Relaxed crystal structures

Zr2S3 (C2/m), relaxed in r2SCAN:
{"group": "C2/m", "cell": {"a": 6.299, "b": 10.885, "c": 6.337, "beta": 109.13}, "sites": [["Zr", "2a", 0, 0, 0], ["Zr", "2d", 0, 0.5, 0.5], ["Zr", "4g", 0, 0.324, 0], ["S", "4i", 0.2513, 0, 0.7542], ["S", "8j", 0.2488, 0.3318, 0.7392]]}

CaZr2S4 (C2/m), relaxed in r2SCAN:
{"group": "I2/m", "cell": {"a": 6.281, "b": 3.695, "c": 13.942, "beta": 107.85}, "sites": [["Ca", "2a", 0, 0, 0], ["Zr", "4i", 0.5063, 0, 0.25], ["S", "4i", 0.7546, 0, 0.1348], ["S", "4i", 0.7585, 0, 0.6346]]}

YZr3S6 (C2/m), relaxed in r2SCAN:
{"group": "C2/m", "cell": {"a": 6.307, "b": 10.914, "c": 6.739, "beta": 107.95}, "sites": [["Zr", "2a", 0, 0, 0], ["Y", "2d", 0, 0.5, 0.5], ["Zr", "4g", 0, 0.3288, 0], ["S", "4i", 0.2533, 0, 0.7653], ["S", "8j", 0.255, 0.3315, 0.7588]]}

YZr2S4 (C2/m), relaxed in r2SCAN:
{"group": "I2/m", "cell": {"a": 6.248, "b": 3.711, "c": 13.454, "beta": 108.39}, "sites": [["Y", "2a", 0, 0, 0], ["Zr", "4i", 0.5043, 0, 0.251], ["S", "4i", 0.748, 0, 0.1291], ["S", "4i", 0.7621, 0, 0.6293]]}

ScZr3S6 (C2/m), relaxed in r2SCAN:
{"group": "C2/m", "cell": {"a": 6.285, "b": 10.846, "c": 6.421, "beta": 108.68}, "sites": [["Zr", "2a", 0, 0, 0], ["Sc", "2d", 0, 0.5, 0.5], ["Zr", "4g", 0, 0.3267, 0], ["S", "4i", 0.2541, 0, 0.754], ["S", "8j", 0.2482, 0.3335, 0.7445]]}

Mg2Zr3S6 (C2/m), relaxed in r2SCAN:
{"group": "C2/m", "cell": {"a": 6.548, "b": 10.835, "c": 6.267, "beta": 108.46}, "sites": [["Zr", "2a", 0, 0, 0], ["Mg", "4g", 0, 0.3325, 0], ["Zr", "4h", 0, 0.149, 0.5], ["S", "4i", 0.2674, 0, 0.759], ["S", "8j", 0.2527, 0.3291, 0.7549]]}

YZr3S6 (C2/m), relaxed in r2SCAN:
{"group": "C2/m", "cell": {"a": 6.543, "b": 11.048, "c": 6.343, "beta": 110.2}, "sites": [["Y", "2a", 0, 0, 0], ["Zr", "2d", 0, 0.5, 0.5], ["Zr", "4g", 0, 0.3263, 0], ["S", "4i", 0.2623, 0, 0.7523], ["S", "8j", 0.2377, 0.3282, 0.7403]]}

LuZr3S6 (C2/m), relaxed in r2SCAN:
{"group": "C2/m", "cell": {"a": 6.444, "b": 10.996, "c": 6.332, "beta": 109.81}, "sites": [["Lu", "2a", 0, 0, 0], ["Zr", "2d", 0, 0.5, 0.5], ["Zr", "4g", 0, 0.3276, 0], ["S", "4i", 0.2564, 0, 0.7529], ["S", "8j", 0.2446, 0.331, 0.7417]]}

LuZr3S6 (C2/m), relaxed in PBEsol:
{"group": "C2/m", "cell": {"a": 6.346, "b": 10.823, "c": 6.256, "beta": 109.78}, "sites": [["Lu", "2a", 0, 0, 0], ["Zr", "2d", 0, 0.5, 0.5], ["Zr", "4g", 0, 0.3292, 0], ["S", "4i", 0.2506, 0, 0.7473], ["S", "8j", 0.2447, 0.3291, 0.738]]}

ScZr3S6 (C2/m), relaxed in r2SCAN:
{"group": "C2/m", "cell": {"a": 6.347, "b": 10.92, "c": 6.312, "beta": 109.42}, "sites": [["Sc", "2a", 0, 0, 0], ["Zr", "2d", 0, 0.5, 0.5], ["Zr", "4g", 0, 0.3287, 0], ["S", "4i", 0.2513, 0, 0.7536], ["S", "8j", 0.2518, 0.3342, 0.7445]]}

Sc2Zr3S7 (C2/m), relaxed in r2SCAN:
{"group": "C2/m", "cell": {"a": 12.142, "b": 3.653, "c": 10.945, "beta": 95.01}, "sites": [["Zr", "2a", 0, 0, 0], ["Zr", "4i", 0.8616, 0, 0.4316], ["Sc", "4i", 0.2859, 0, 0.147], ["S", "2d", 0, 0.5, 0.5], ["S", "4i", 0.9289, 0, 0.2135], ["S", "4i", 0.2144, 0, 0.3572], ["S", "4i", 0.6444, 0, 0.0731]]}

Sc2Zr3S7 (C2/m), relaxed in PBEsol:
{"group": "C2/m", "cell": {"a": 12.259, "b": 3.585, "c": 10.716, "beta": 95.14}, "sites": [["Zr", "2a", 0, 0, 0], ["Sc", "4i", 0.8599, 0, 0.433], ["Zr", "4i", 0.2836, 0, 0.1284], ["S", "2d", 0, 0.5, 0.5], ["S", "4i", 0.9242, 0, 0.2127], ["S", "4i", 0.2235, 0, 0.3581], ["S", "4i", 0.6348, 0, 0.0893]]}

Sc2Zr3S7 (P-1), relaxed in PBEsol:
{"group": "P-1", "cell": {"a": 6.278, "b": 6.205, "c": 6.221, "alpha": 99.64, "beta": 99.45, "gamma": 99.83}, "sites": [["Zr", "1a", 0, 0, 0], ["Sc", "2i", 0.5668, 0.1494, 0.2819], ["Zr", "2i", 0.1398, 0.2844, 0.566], ["S", "1h", 0.5, 0.5, 0.5], ["S", "2i", 0.0722, 0.639, 0.7961], ["S", "2i", 0.6381, 0.7835, 0.0752], ["S", "2i", 0.2203, 0.9151, 0.3531]]}

Sc2Zr3S7 (P-1), relaxed in r2SCAN:
{"group": "P-1", "cell": {"a": 6.365, "b": 6.305, "c": 6.306, "alpha": 99.61, "beta": 99.51, "gamma": 99.76}, "sites": [["Zr", "1a", 0, 0, 0], ["Sc", "2i", 0.5641, 0.151, 0.2827], ["Zr", "2i", 0.1411, 0.2887, 0.5686], ["S", "1h", 0.5, 0.5, 0.5], ["S", "2i", 0.0744, 0.6435, 0.7925], ["S", "2i", 0.641, 0.7901, 0.0769], ["S", "2i", 0.2176, 0.9207, 0.3569]]}
